Relaxed point defects in SiB3 (Imma)

Each is one defect in a periodic cell, named by the atoms that it adds and removes. Nearby atoms may have rearranged, and its site needn't be the most stable one. Unless it was free, the lattice is the bulk crystal's, which may come from another functional.

Be in place of one B atom (B95BeSi32, atomic moments summing to 0.7 μB), loosely relaxed in r2SCAN:
128
Lattice="8.3643 0 6.2055 -8.3643 0 6.2055 0 -12.5546 0" pbc="T T T"
Si 0.012 -10.597 0.019
Si -0.005 -8.223 0.02
B -0.061 -11.678 1.692
B 0.003 -7.209 1.716
B 0.001 -5.405 1.687
B -0.025 -0.903 1.676
B -1.458 -6.298 2.148
B 1.464 -6.288 2.14
B 1.441 -0.057 2.121
B -1.498 -0.004 2.143
Si -1.941 -3.155 2.698
Si 1.929 -3.156 2.695
B -0.971 -11.163 3.101
Be 1.038 -11.005 3.064
Si -4.15 -10.607 3.08
Si 4 -10.637 3.071
B -0.923 -7.695 3.122
B 0.924 -7.663 3.121
B -0.928 -4.867 3.09
B 0.928 -4.862 3.091
Si -4.183 -4.339 3.126
Si 4.196 -4.343 3.124
Si -4.184 -1.95 3.111
Si 4.161 -1.953 3.11
B 0.906 -1.451 3.077
B -0.957 -1.444 3.086
Si -1.933 -9.422 3.492
Si 2.123 -9.225 3.528
B 1.447 -0.079 4.048
B -1.492 -0.032 4.045
B -1.462 -6.26 4.069
B 1.465 -6.246 4.077
B -0.041 -11.707 4.509
B 0.002 -7.145 4.527
B -0.002 -5.34 4.497
B -0.011 -0.948 4.476
B -4.178 -11.693 4.775
B 4.158 -11.689 4.775
B -4.184 -7.154 4.793
B 4.209 -7.133 4.802
B -4.182 -5.348 4.822
B 4.196 -5.338 4.828
B -4.183 -0.945 4.805
B 4.161 -0.939 4.807
B -2.718 -6.261 5.241
B 2.732 -6.254 5.248
B -5.648 -0.032 5.22
B 2.701 -0.029 5.248
B 5.628 -0.021 5.226
B -5.642 -6.261 5.251
B 5.661 -6.248 5.26
B -2.727 -0.03 5.254
Si -6.114 -9.422 5.802
Si -2.256 -9.423 5.803
Si 2.274 -9.397 5.824
Si 6.111 -9.418 5.806
B -5.121 -11.154 6.172
B -3.265 -11.146 6.189
B 3.243 -11.144 6.184
B 5.097 -11.141 6.173
Si 0.007 -10.61 6.203
Si -0.001 -8.225 6.221
B -5.108 -7.698 6.202
B -3.251 -7.693 6.192
B 3.273 -7.677 6.209
B 5.122 -7.684 6.204
B -5.106 -4.873 6.229
B -3.249 -4.87 6.223
B 3.261 -4.863 6.23
B 5.119 -4.86 6.234
Si 0.005 -4.339 6.194
Si -0.017 -1.945 6.189
B -5.118 -1.431 6.2
B -3.263 -1.422 6.22
B 3.24 -1.421 6.221
B 5.096 -1.42 6.209
Si -6.113 -3.149 6.603
Si -2.255 -3.145 6.605
Si 2.249 -3.143 6.605
Si 6.107 -3.138 6.606
B 5.626 -12.543 7.143
B -5.665 -0.001 7.136
B -2.736 -12.538 7.173
B 2.709 -12.537 7.168
B -5.638 -6.302 7.18
B -2.711 -6.302 7.17
B 2.731 -6.291 7.182
B 5.654 -6.292 7.183
B -4.208 -11.632 7.583
B 4.179 -11.623 7.588
B -4.17 -7.216 7.606
B 4.193 -7.203 7.612
B -4.173 -5.413 7.63
B 4.191 -5.401 7.635
B -4.203 -0.879 7.616
B 4.171 -0.876 7.618
B -0.01 -11.624 7.913
B 0.009 -7.216 7.925
B 0.008 -5.411 7.893
B -0.01 -0.864 7.885
B -1.476 -12.53 8.342
B 1.454 -12.538 8.342
B -1.454 -6.303 8.347
B 1.472 -6.299 8.351
Si -1.929 -3.141 8.909
Si 1.924 -3.139 8.913
B -0.942 -11.129 9.317
B 0.922 -11.133 9.315
Si -4.1 -8.212 9.316
Si 4.17 -8.229 9.301
B -0.913 -7.697 9.334
B 0.936 -7.689 9.332
B -0.923 -4.868 9.294
B 0.935 -4.865 9.297
B -0.939 -1.414 9.288
B 0.918 -1.416 9.285
Si -1.934 -9.399 9.71
Si 1.932 -9.415 9.71
B -1.454 -6.257 10.279
B 1.47 -6.257 10.279
B -1.475 -0.015 10.262
B 1.457 -0.025 10.259
B -0.007 -11.69 10.718
B 0.008 -7.146 10.733
B 0.006 -5.345 10.7
B -0.007 -0.929 10.69
Si 0.003 -4.342 12.394
Si -0.021 -1.96 12.38

Be in place of one B atom (B95BeSi32, charge +3), loosely relaxed in r2SCAN:
128
Lattice="8.3643 0 6.2055 -8.3643 0 6.2055 0 -12.5546 0" pbc="T T T"
Si -0.008 -8.221 0.018
B 0.004 -0.891 1.627
B 0.003 -11.647 1.669
B 0.002 -7.231 1.715
B 0.005 -5.431 1.677
B -1.465 -6.313 2.128
B 1.47 -6.318 2.134
B -1.446 -0.007 2.127
B 1.449 -0.005 2.136
Si -1.952 -3.181 2.644
Si 1.955 -3.183 2.653
B -0.924 -1.497 3.01
B 0.927 -1.495 3.013
B -0.918 -11.134 3.065
B 0.918 -11.136 3.072
Si -4.152 -10.581 3.085
B -0.929 -7.701 3.126
B 0.926 -7.7 3.13
B -0.926 -4.873 3.061
B 0.934 -4.874 3.066
Si -4.187 -4.349 3.11
Si -4.181 -1.969 3.103
Si 4.17 -1.967 3.103
Si -1.909 -9.431 3.496
Si 1.906 -9.433 3.506
B -1.454 -0.124 3.948
B 1.447 -0.12 3.961
B 1.468 -6.252 4.057
B -1.47 -6.246 4.053
B -0.005 -1.094 4.43
B -0.002 -7.11 4.504
B 0 -5.327 4.473
B -4.123 -11.673 4.774
Be -0.009 -11.727 4.779
B 4.121 -11.672 4.775
B -4.175 -7.15 4.778
B 4.172 -7.151 4.779
B -4.181 -5.347 4.808
B 4.178 -5.348 4.808
B -4.124 -0.939 4.797
B 4.119 -0.937 4.796
B -5.642 -6.264 5.237
B -2.715 -6.25 5.233
B 2.714 -6.251 5.236
B 5.64 -6.265 5.234
B -5.606 -0.021 5.219
B 5.605 -0.022 5.218
B -2.667 -0.001 5.318
B 2.665 -0.001 5.318
Si -6.099 -9.419 5.812
Si -2.245 -9.413 5.823
Si 2.248 -9.411 5.833
Si 6.099 -9.42 5.799
B -5.085 -11.132 6.178
B -3.238 -11.125 6.21
B 3.238 -11.125 6.212
B 5.086 -11.13 6.18
Si -0.01 -8.052 6.249
B -5.104 -7.695 6.184
B -3.244 -7.679 6.178
B 3.244 -7.682 6.18
B 5.105 -7.694 6.181
B -5.107 -4.876 6.21
B -3.255 -4.862 6.213
B 3.256 -4.864 6.214
B 5.109 -4.873 6.203
Si 0.007 -4.354 6.193
Si -0.008 -1.992 6.189
B -5.078 -1.422 6.206
B -3.22 -1.425 6.235
B 3.219 -1.427 6.233
B 5.074 -1.423 6.203
Si 0.01 -10.307 6.454
Si -6.101 -3.146 6.542
Si 6.099 -3.147 6.535
Si -2.244 -3.155 6.609
Si 2.243 -3.154 6.609
B -5.608 -12.537 7.135
B 5.608 -12.542 7.13
B -2.706 -12.535 7.176
B 2.707 -12.533 7.175
B -5.641 -6.304 7.164
B -2.714 -6.291 7.166
B 2.716 -6.29 7.167
B 5.645 -6.305 7.16
B -4.174 -11.622 7.602
B 4.176 -11.625 7.603
B -4.174 -7.212 7.587
B 4.178 -7.212 7.586
B -4.181 -5.408 7.615
B 4.186 -5.407 7.613
B -4.171 -0.874 7.627
B 4.171 -0.875 7.625
B 0.003 -11.674 7.943
B 0.002 -5.383 7.906
B -0.001 -0.882 7.871
B 0.001 -7.156 7.958
B -1.464 -12.54 8.345
B 1.463 -12.544 8.349
B -1.469 -6.278 8.355
B 1.471 -6.281 8.356
Si -1.933 -3.139 8.914
Si 1.931 -3.141 8.916
B -0.945 -11.126 9.316
B 0.944 -11.128 9.314
Si -4.202 -10.58 9.291
Si -4.174 -8.21 9.283
Si 4.168 -8.21 9.282
B -0.933 -7.685 9.326
B 0.932 -7.685 9.328
B -0.931 -4.855 9.308
B 0.933 -4.855 9.31
Si -4.167 -4.35 9.317
B -0.932 -1.421 9.278
B 0.927 -1.423 9.277
Si -1.934 -9.407 9.709
Si 1.937 -9.41 9.7
B -1.469 -6.257 10.275
B 1.468 -6.26 10.278
B -1.484 -0.025 10.252
B 1.482 -0.031 10.257
B 0 -11.685 10.715
B -0.002 -7.152 10.732
B 0 -5.354 10.695
B -0.007 -0.918 10.67
Si 0.007 -10.588 12.398
Si 0.011 -4.357 12.39
Si -0.001 -1.973 12.361

Be in place of one B atom (B95BeSi32, charge +2, atomic moments summing to 0.7 μB), loosely relaxed in r2SCAN:
128
Lattice="8.3643 0 6.2055 -8.3643 0 6.2055 0 -12.5546 0" pbc="T T T"
Si -0.007 -8.213 0.019
B 0.003 -0.894 1.636
B -0.011 -11.647 1.668
B 0.004 -7.224 1.718
B 0.007 -5.421 1.681
B -1.463 -6.306 2.131
B 1.47 -6.311 2.138
B -1.462 -0.013 2.095
B 1.437 -12.55 2.158
Si -1.955 -3.18 2.653
Si 1.953 -3.169 2.669
B -0.962 -11.145 3.039
B -0.93 -1.494 3.017
B 0.919 -1.481 3.035
B 0.877 -11.133 3.085
Si -4.151 -10.593 3.08
Si 4.169 -10.583 3.092
B -0.927 -7.695 3.127
B 0.926 -7.695 3.131
B -0.925 -4.869 3.069
B 0.935 -4.868 3.075
Si -4.186 -4.348 3.115
Si 4.195 -4.344 3.116
Si -4.179 -1.96 3.106
Si 4.17 -1.961 3.113
Si -1.921 -9.427 3.487
Si 1.894 -9.436 3.517
B -1.488 -0.118 3.911
B 1.415 -0.102 4.028
B 1.467 -6.251 4.062
B -1.467 -6.245 4.058
B -0.022 -1.068 4.444
B -0.002 -7.116 4.511
B 0 -5.326 4.482
Be -0.144 -11.686 4.74
B -4.121 -11.666 4.78
B 4.136 -11.677 4.777
B 4.174 -7.152 4.783
B -4.174 -7.147 4.786
B -4.179 -5.344 4.814
B 4.178 -5.348 4.81
B -4.12 -0.936 4.803
B 4.128 -0.932 4.8
B -5.64 -6.261 5.243
B 2.716 -6.252 5.24
B 5.641 -6.265 5.236
B -2.714 -6.249 5.236
B -5.601 -0.015 5.226
B 5.613 -0.024 5.22
B -2.663 -12.546 5.324
B 2.669 -0.005 5.286
Si -6.096 -9.413 5.805
Si -2.233 -9.409 5.82
Si 2.258 -9.407 5.827
Si 6.101 -9.421 5.807
B -5.084 -11.127 6.185
B -3.234 -11.115 6.215
B 3.241 -11.133 6.204
B 5.09 -11.137 6.178
Si -8.352 -10.599 6.2
Si -0.019 -8.072 6.245
B -5.101 -7.692 6.19
B -3.24 -7.677 6.182
B 3.248 -7.684 6.188
B 5.106 -7.692 6.186
B -5.103 -4.872 6.217
B -3.253 -4.86 6.219
B 3.256 -4.863 6.217
B 5.109 -4.873 6.207
Si 0.01 -4.348 6.196
Si -0.017 -1.98 6.187
B -5.075 -1.415 6.217
B -3.216 -1.418 6.244
B 3.221 -1.42 6.227
B 5.074 -1.423 6.2
Si 0.036 -10.346 6.438
Si -2.242 -3.153 6.617
Si -6.09 -3.143 6.573
Si 2.247 -3.147 6.615
Si 6.096 -3.145 6.557
B 5.613 -12.548 7.127
B -5.61 -12.528 7.157
B -2.702 -12.526 7.185
B 2.709 -12.531 7.174
B -5.638 -6.302 7.17
B -2.711 -6.29 7.172
B 2.717 -6.289 7.172
B 5.646 -6.303 7.164
B -4.17 -11.612 7.608
B 4.179 -11.626 7.597
B -4.171 -7.212 7.593
B 4.18 -7.21 7.591
B -4.177 -5.407 7.622
B 4.186 -5.406 7.617
B -4.166 -0.867 7.635
B 4.169 -0.875 7.621
B 0.005 -5.382 7.909
B 0.003 -0.872 7.876
B 0.007 -11.65 7.955
B 0.004 -7.161 7.951
B 1.468 -12.538 8.35
B -1.454 -12.531 8.356
B -1.464 -6.276 8.357
B 1.472 -6.279 8.359
Si -1.93 -3.135 8.926
Si 1.932 -3.139 8.903
B -0.931 -11.13 9.336
B 0.948 -11.131 9.329
Si -4.174 -8.214 9.289
Si 4.168 -8.204 9.29
B -0.93 -7.681 9.328
B 0.932 -7.681 9.33
B -0.927 -4.852 9.311
B 0.935 -4.853 9.313
B -0.923 -1.417 9.286
B 0.934 -1.417 9.281
Si -1.926 -9.408 9.706
Si 1.934 -9.407 9.716
B -1.465 -6.253 10.278
B 1.469 -6.256 10.281
B -1.47 -0.024 10.268
B 1.486 -0.028 10.262
B 0.009 -11.689 10.728
B 0 -7.148 10.733
B 0.003 -5.348 10.703
B 0.008 -0.924 10.682
Si 0.009 -4.357 12.394
Si 0.007 -1.966 12.364

Be in place of one Si atom (B96BeSi31, charge -2), loosely relaxed in r2SCAN:
128
Lattice="8.3634 0 6.2053 -8.3634 0 6.2053 0 -12.5546 0" pbc="T T T"
Be 0 -10.719 0.015
Si -0.004 -8.355 0.025
B -0.003 -11.589 1.656
B 0 -7.231 1.683
B 0.001 -5.417 1.672
B -0.004 -0.857 1.687
B -1.454 -12.527 2.133
B 1.449 -12.528 2.13
B -1.46 -6.306 2.124
B 1.46 -6.307 2.127
Si -1.93 -3.137 2.697
Si 1.928 -3.138 2.698
B -0.915 -11.149 3.101
B 0.915 -11.148 3.099
B -0.926 -7.693 3.109
B 0.922 -7.691 3.111
B -0.929 -4.869 3.073
B 0.928 -4.868 3.076
Si -4.176 -4.328 3.114
Si 4.186 -4.329 3.114
Si -4.19 -1.939 3.118
Si 4.175 -1.939 3.117
B -0.931 -1.412 3.089
B 0.926 -1.41 3.086
Si -1.931 -9.421 3.49
Si 1.928 -9.421 3.49
B -1.462 -6.255 4.058
B 1.458 -6.256 4.06
B -1.463 -0.019 4.067
B 1.462 -0.02 4.065
B 0.001 -11.687 4.518
B -0.003 -7.146 4.517
B -0.002 -5.34 4.484
B 0 -0.937 4.492
B -4.189 -11.677 4.789
B 4.19 -11.678 4.789
B -4.175 -7.14 4.777
B 4.169 -7.14 4.776
B -4.18 -5.338 4.813
B 4.176 -5.339 4.813
B -4.186 -0.928 4.817
B 4.185 -0.928 4.817
B -5.64 -6.261 5.24
B 5.636 -6.263 5.238
B -2.716 -6.25 5.234
B 2.712 -6.248 5.235
B -5.652 -0.012 5.242
B -2.723 -0.016 5.24
B 2.721 -0.014 5.238
B 5.65 -0.014 5.243
Si -2.254 -9.415 5.788
Si 2.251 -9.414 5.789
Si -6.18 -9.394 5.867
Si 6.176 -9.398 5.861
B -5.132 -11.12 6.191
B -3.266 -11.135 6.188
B 3.264 -11.136 6.185
B 5.129 -11.12 6.193
Si 0.004 -10.61 6.218
Si -0.007 -8.226 6.22
B -5.098 -7.713 6.173
B -3.25 -7.683 6.177
B 3.247 -7.684 6.179
B 5.095 -7.713 6.17
B -5.108 -4.866 6.221
B -3.249 -4.861 6.219
B 3.248 -4.862 6.221
B 5.108 -4.865 6.218
Si 0.004 -4.332 6.187
Si -0.007 -1.945 6.188
B -5.116 -1.407 6.221
B -3.255 -1.406 6.222
B 3.251 -1.408 6.22
B 5.111 -1.407 6.223
Si -6.117 -3.137 6.602
Si -2.249 -3.135 6.604
Si 2.246 -3.134 6.604
Si 6.114 -3.139 6.603
B -5.651 -12.527 7.17
B -2.723 -12.529 7.167
B 2.718 -12.527 7.165
B 5.646 -12.53 7.173
B -5.639 -6.306 7.161
B -2.715 -6.298 7.166
B 2.715 -6.297 7.168
B 5.639 -6.308 7.158
B -4.188 -11.614 7.593
B 4.184 -11.614 7.593
B -4.177 -7.216 7.585
B 4.177 -7.216 7.584
B -4.178 -5.41 7.62
B 4.18 -5.41 7.62
B -4.186 -0.864 7.622
B 4.179 -0.865 7.622
B -0.003 -11.618 7.919
B 0.001 -7.22 7.926
B 0.001 -5.412 7.889
B -0.004 -0.87 7.885
B -1.465 -12.531 8.342
B 1.46 -12.534 8.339
B -1.461 -6.303 8.346
B 1.461 -6.304 8.348
Si -1.932 -3.139 8.911
Si 1.929 -3.14 8.91
B -0.92 -11.15 9.337
B 0.918 -11.15 9.335
Si -4.163 -10.6 9.294
Si 4.173 -10.601 9.294
Si -4.183 -8.226 9.287
Si 4.168 -8.226 9.287
B -0.927 -7.696 9.338
B 0.924 -7.694 9.34
B -0.928 -4.87 9.293
B 0.928 -4.869 9.295
B -0.93 -1.41 9.289
B 0.926 -1.409 9.287
Si -1.924 -9.42 9.758
Si 1.921 -9.424 9.753
B -1.46 -6.262 10.279
B 1.457 -6.263 10.281
B -1.452 -0.013 10.278
B 1.451 -0.015 10.276
B -0.002 -5.35 10.701
B 0 -0.923 10.69
B 0.001 -11.649 10.776
B -0.002 -7.164 10.766
Si 0.004 -4.325 12.391
Si -0.007 -1.925 12.394

Be in place of one Si atom (B96BeSi31), loosely relaxed in r2SCAN:
128
Lattice="8.3634 0 6.2053 -8.3634 0 6.2053 0 -12.5546 0" pbc="T T T"
Si -0.004 -8.23 0.031
B -0.001 -11.734 1.66
B -0.001 -7.2 1.711
B 0.001 -5.407 1.686
B -0.003 -0.912 1.669
B -1.466 -6.294 2.136
B 1.465 -6.296 2.139
B -1.472 -0.002 2.108
B 1.468 -0.005 2.107
Si -1.941 -3.145 2.699
Si 1.938 -3.146 2.701
B -0.93 -11.127 3.045
B 0.927 -11.126 3.042
B -0.928 -7.684 3.116
B 0.924 -7.683 3.119
B -0.93 -4.862 3.084
B 0.928 -4.861 3.087
Si -4.183 -4.337 3.119
Si 4.19 -4.335 3.117
Si -4.197 -1.945 3.117
Si 4.185 -1.946 3.116
B -0.937 -1.427 3.084
B 0.933 -1.427 3.083
Si -1.933 -9.411 3.482
Si 1.931 -9.412 3.481
B -1.469 -0.009 4.039
B 1.468 -0.011 4.038
B -1.464 -6.251 4.064
B 1.459 -6.253 4.067
B 0 -11.662 4.478
B -0.004 -7.142 4.524
B -0.002 -5.337 4.49
B -0.002 -0.9 4.464
B -4.191 -11.678 4.789
B 4.19 -11.68 4.788
B -4.179 -7.145 4.781
B 4.173 -7.143 4.78
B -4.181 -5.343 4.815
B 4.176 -5.341 4.815
B -4.176 -0.93 4.814
B 4.173 -0.932 4.813
B -5.642 -6.259 5.243
B -2.717 -6.254 5.236
B 2.713 -6.251 5.238
B 5.638 -6.259 5.24
B -2.72 -0.008 5.231
B 2.717 -0.008 5.23
B -5.64 -0.024 5.259
B 5.637 -0.028 5.259
Si -2.249 -9.419 5.79
Si 2.247 -9.417 5.79
Si -6.148 -9.395 5.852
Si 6.145 -9.4 5.867
B -5.119 -11.128 6.197
B -3.26 -11.133 6.187
B 3.259 -11.134 6.186
B 5.118 -11.13 6.198
Si 0.003 -10.594 6.216
Si -0.007 -8.216 6.223
B -5.102 -7.702 6.182
B -3.248 -7.689 6.177
B 3.245 -7.689 6.179
B 5.099 -7.699 6.179
B -5.105 -4.869 6.224
B -3.248 -4.864 6.217
B 3.247 -4.863 6.219
B 5.104 -4.866 6.221
Si 0.004 -4.33 6.189
Si -0.007 -1.921 6.186
B -5.094 -1.421 6.221
B -3.238 -1.405 6.217
B 3.234 -1.406 6.215
B 5.089 -1.422 6.221
Si -6.099 -3.141 6.604
Si -2.247 -3.138 6.596
Si 2.242 -3.136 6.596
Si 6.097 -3.143 6.602
B -5.633 -12.542 7.156
B -2.715 -12.525 7.17
B 2.711 -12.524 7.168
B 5.63 -12.546 7.157
B -5.637 -6.302 7.17
B -2.712 -6.301 7.165
B 2.712 -6.298 7.167
B 5.637 -6.302 7.168
B -4.181 -11.618 7.597
B 4.178 -11.619 7.597
B -4.171 -7.217 7.587
B 4.172 -7.215 7.587
B -4.173 -5.41 7.623
B 4.174 -5.409 7.622
B -4.169 -0.87 7.624
B 4.164 -0.872 7.623
B -0.002 -11.607 7.948
B 0 -7.223 7.929
B 0.002 -5.414 7.891
B -0.002 -0.845 7.905
B -1.462 -6.303 8.346
B 1.462 -6.305 8.348
B -1.465 -12.529 8.361
B 1.461 -12.53 8.36
Si -1.93 -3.146 8.893
Si 1.929 -3.148 8.896
Si -4.158 -10.601 9.298
Si 4.164 -10.601 9.298
Si -4.181 -8.221 9.289
Si 4.169 -8.221 9.289
B -0.928 -7.694 9.341
B 0.925 -7.693 9.343
B -0.928 -4.868 9.289
B 0.929 -4.867 9.292
B -0.936 -1.428 9.291
B 0.933 -1.428 9.289
B -0.924 -11.142 9.381
B 0.925 -11.141 9.378
Si -1.923 -9.414 9.752
Si 1.917 -9.416 9.764
B -1.465 -6.254 10.275
B 1.462 -6.257 10.278
B -1.464 -0.044 10.298
B 1.464 -0.046 10.297
B -0.003 -7.138 10.747
B -0.002 -5.342 10.695
B -0.001 -0.976 10.7
B 0 -11.787 10.776
Be 0.007 -10.406 12.369
Si 0.005 -4.354 12.396
Si -0.006 -1.991 12.392

Be in place of one Si atom (B96BeSi31, charge -1, atomic moments summing to 0.7 μB), loosely relaxed in r2SCAN:
128
Lattice="8.3634 0 6.2053 -8.3634 0 6.2053 0 -12.5546 0" pbc="T T T"
Si -0.004 -8.286 0.026
B -0.002 -11.667 1.652
B 0 -7.217 1.696
B 0.001 -5.413 1.679
B -0.003 -0.887 1.676
B -1.463 -12.544 2.119
B 1.459 -12.546 2.117
B -1.463 -6.3 2.13
B 1.462 -6.302 2.132
Si -1.935 -3.142 2.702
Si 1.932 -3.143 2.703
B -0.923 -11.139 3.072
B 0.921 -11.138 3.07
B -0.927 -7.688 3.113
B 0.923 -7.687 3.115
B -0.929 -4.866 3.078
B 0.928 -4.865 3.081
Si -4.18 -4.337 3.116
Si 4.188 -4.337 3.116
Si -4.194 -1.941 3.116
Si 4.18 -1.941 3.117
B -0.933 -1.419 3.084
B 0.929 -1.418 3.083
Si -1.929 -9.417 3.485
Si 1.926 -9.418 3.487
B 1.464 -0.016 4.049
B -1.463 -6.253 4.061
B 1.458 -6.254 4.064
B -1.465 -0.014 4.051
B 0 -11.675 4.496
B -0.003 -7.143 4.52
B -0.002 -5.338 4.487
B -0.001 -0.922 4.479
B -4.188 -11.677 4.788
B 4.189 -11.677 4.789
B -4.177 -7.143 4.779
B 4.17 -7.143 4.779
B -4.18 -5.341 4.814
B 4.176 -5.341 4.814
B -4.18 -0.928 4.815
B 4.179 -0.928 4.816
B -5.641 -6.26 5.242
B -2.716 -6.252 5.234
B 2.712 -6.25 5.237
B 5.637 -6.262 5.24
B -5.644 -0.016 5.25
B -2.72 -0.011 5.234
B 2.718 -0.009 5.233
B 5.643 -0.018 5.252
Si -2.251 -9.416 5.793
Si 2.249 -9.415 5.793
Si -6.153 -9.393 5.853
Si 6.152 -9.394 5.852
B -5.123 -11.124 6.193
B -3.261 -11.133 6.187
B 3.26 -11.134 6.185
B 5.121 -11.123 6.195
Be -8.36 -10.555 6.206
Si 0.004 -10.605 6.218
Si -0.006 -8.217 6.221
B -5.099 -7.706 6.179
B -3.249 -7.686 6.178
B 3.245 -7.687 6.18
B 5.096 -7.706 6.176
B -5.107 -4.868 6.222
B -3.249 -4.863 6.218
B 3.248 -4.863 6.22
B 5.106 -4.868 6.22
Si 0.004 -4.332 6.188
Si -0.007 -1.934 6.188
B -5.104 -1.412 6.22
B -3.245 -1.404 6.22
B 3.241 -1.405 6.218
B 5.099 -1.412 6.223
Si -6.103 -3.139 6.604
Si -2.25 -3.136 6.601
Si 2.248 -3.135 6.601
Si 6.101 -3.141 6.603
B -5.641 -12.533 7.162
B -2.717 -12.525 7.17
B 2.713 -12.523 7.168
B 5.636 -12.535 7.165
B -5.637 -6.304 7.166
B -2.713 -6.299 7.165
B 2.713 -6.297 7.167
B 5.637 -6.306 7.164
B -4.183 -11.614 7.594
B 4.179 -11.614 7.595
B -4.173 -7.216 7.587
B 4.173 -7.216 7.587
B -4.175 -5.41 7.622
B 4.177 -5.41 7.622
B -4.177 -0.865 7.623
B 4.17 -0.866 7.623
B -0.002 -11.612 7.937
B 0 -7.219 7.925
B 0.001 -5.411 7.89
B -0.003 -0.86 7.895
B -1.461 -6.301 8.345
B 1.461 -6.303 8.347
B -1.464 -12.53 8.354
B 1.46 -12.532 8.352
Si -1.931 -3.143 8.905
Si 1.929 -3.145 8.904
Si -4.162 -10.599 9.296
Si 4.17 -10.599 9.296
Si -4.181 -8.224 9.289
Si 4.169 -8.224 9.289
B -0.928 -7.694 9.336
B 0.924 -7.693 9.338
B -0.929 -4.869 9.292
B 0.928 -4.868 9.294
B -0.933 -1.419 9.291
B 0.928 -1.419 9.289
B -0.922 -11.147 9.363
B 0.921 -11.146 9.361
Si -1.924 -9.418 9.749
Si 1.921 -9.42 9.748
B -1.463 -6.259 10.277
B 1.46 -6.261 10.279
B -1.459 -0.031 10.29
B 1.457 -0.033 10.289
B -0.002 -5.348 10.698
B -0.001 -0.952 10.697
B 0 -11.723 10.783
B -0.003 -7.154 10.753
Si 0.005 -4.348 12.393
Si -0.007 -1.957 12.391

Be in place of one Si atom (B96BeSi31, charge +2), loosely relaxed in r2SCAN:
128
Lattice="8.3634 0 6.2053 -8.3634 0 6.2053 0 -12.5546 0" pbc="T T T"
B -0.027 -11.587 1.697
B -0.026 -7.242 1.705
B 0.008 -5.432 1.678
B 0.007 -0.849 1.671
B -1.474 -12.53 2.134
B 1.468 -12.487 2.125
B 1.464 -6.352 2.132
B -1.471 -6.301 2.137
Si -1.897 -3.141 2.692
Si 1.936 -3.143 2.714
Be 2.148 -9.346 3.002
B -0.964 -11.131 3.112
B 0.829 -11.12 3.115
Si -4.169 -10.616 3.093
B 0.842 -7.756 3.12
B -0.963 -7.702 3.112
B -0.91 -4.887 3.084
B 0.951 -4.905 3.085
Si -4.183 -4.332 3.125
Si 4.184 -4.335 3.12
Si -4.176 -1.95 3.121
Si 4.172 -1.943 3.119
B -0.903 -1.381 3.077
B 0.949 -1.376 3.08
Si -1.959 -9.414 3.5
B 1.473 -12.514 4.066
B -1.473 -6.262 4.065
B 1.467 -6.326 4.068
B -1.473 -0.014 4.067
B -0.018 -11.649 4.52
B -0.023 -7.182 4.517
B 0.007 -5.373 4.493
B 0.008 -0.909 4.492
B -4.176 -11.69 4.785
B 4.181 -11.653 4.787
B 4.186 -7.177 4.788
B -4.182 -7.145 4.787
B 4.173 -5.359 4.81
B -4.191 -5.344 4.819
B -4.183 -0.938 4.817
B 4.173 -0.918 4.809
B -5.649 -6.261 5.242
B -2.724 -6.252 5.24
B 2.717 -6.278 5.249
B 5.647 -6.264 5.244
B -5.643 -0.02 5.235
B -2.72 -0.027 5.243
B 2.717 -0.001 5.25
B 5.646 -0.013 5.241
Si -6.115 -9.418 5.795
Si -2.278 -9.417 5.796
Si 6.118 -9.418 5.807
B -5.106 -11.14 6.176
B -3.252 -11.149 6.192
B 3.263 -11.146 6.203
B 5.12 -11.136 6.195
Si -0.053 -10.607 6.225
Si -0.071 -8.216 6.222
Si 8.344 -8.226 6.204
B -5.108 -7.699 6.183
B -3.253 -7.683 6.19
B 3.265 -7.688 6.202
B 5.123 -7.694 6.196
B -5.119 -4.871 6.228
B -3.26 -4.86 6.223
B 3.251 -4.869 6.215
B 5.108 -4.864 6.213
Si -8.344 -4.338 6.19
Si 0.014 -4.336 6.181
Si 0.001 -1.948 6.182
B -5.116 -1.411 6.222
B -3.257 -1.415 6.226
B 3.249 -1.41 6.215
B 5.108 -1.411 6.212
Si 2.238 -9.416 6.265
Si -6.115 -3.139 6.606
Si -2.256 -3.14 6.601
Si 2.251 -3.14 6.587
Si 6.12 -3.138 6.579
B -5.645 -12.518 7.159
B -2.72 -12.538 7.172
B 2.72 -12.544 7.173
B 5.645 -12.538 7.158
B -5.646 -6.316 7.168
B -2.719 -6.294 7.168
B 2.721 -6.289 7.172
B 5.648 -6.295 7.161
B -4.181 -11.613 7.594
B 4.193 -11.625 7.603
B -4.178 -7.218 7.593
B 4.195 -7.209 7.603
B -4.188 -5.413 7.628
B 4.189 -5.398 7.625
B -4.19 -0.866 7.628
B 4.183 -0.88 7.623
B 0.003 -11.634 7.915
B 0 -7.201 7.918
B 0.003 -5.399 7.885
B 0 -0.878 7.882
B -1.463 -12.538 8.341
B 1.465 -12.541 8.34
B -1.463 -6.29 8.339
B 1.466 -6.296 8.343
Si -1.935 -3.138 8.909
Si 1.928 -3.141 8.905
B 0.931 -11.152 9.317
B -0.914 -11.147 9.319
Si -4.148 -10.581 9.295
Si -4.079 -8.235 9.295
Si 4.184 -8.217 9.299
B -0.921 -7.684 9.317
B 0.929 -7.682 9.321
B -0.928 -4.862 9.291
B 0.929 -4.866 9.293
B -0.927 -1.417 9.289
B 0.93 -1.415 9.287
Si -1.92 -9.426 9.699
Si 1.941 -9.418 9.656
B -1.465 -6.255 10.269
B 1.464 -6.261 10.272
B -1.461 -0.018 10.268
B 1.468 -0.024 10.266
B 0.007 -11.69 10.722
B -0.002 -7.149 10.724
B 0.001 -5.344 10.695
B 0.004 -0.935 10.693
Si -0.003 -10.6 12.402
Si 0.015 -1.943 12.389
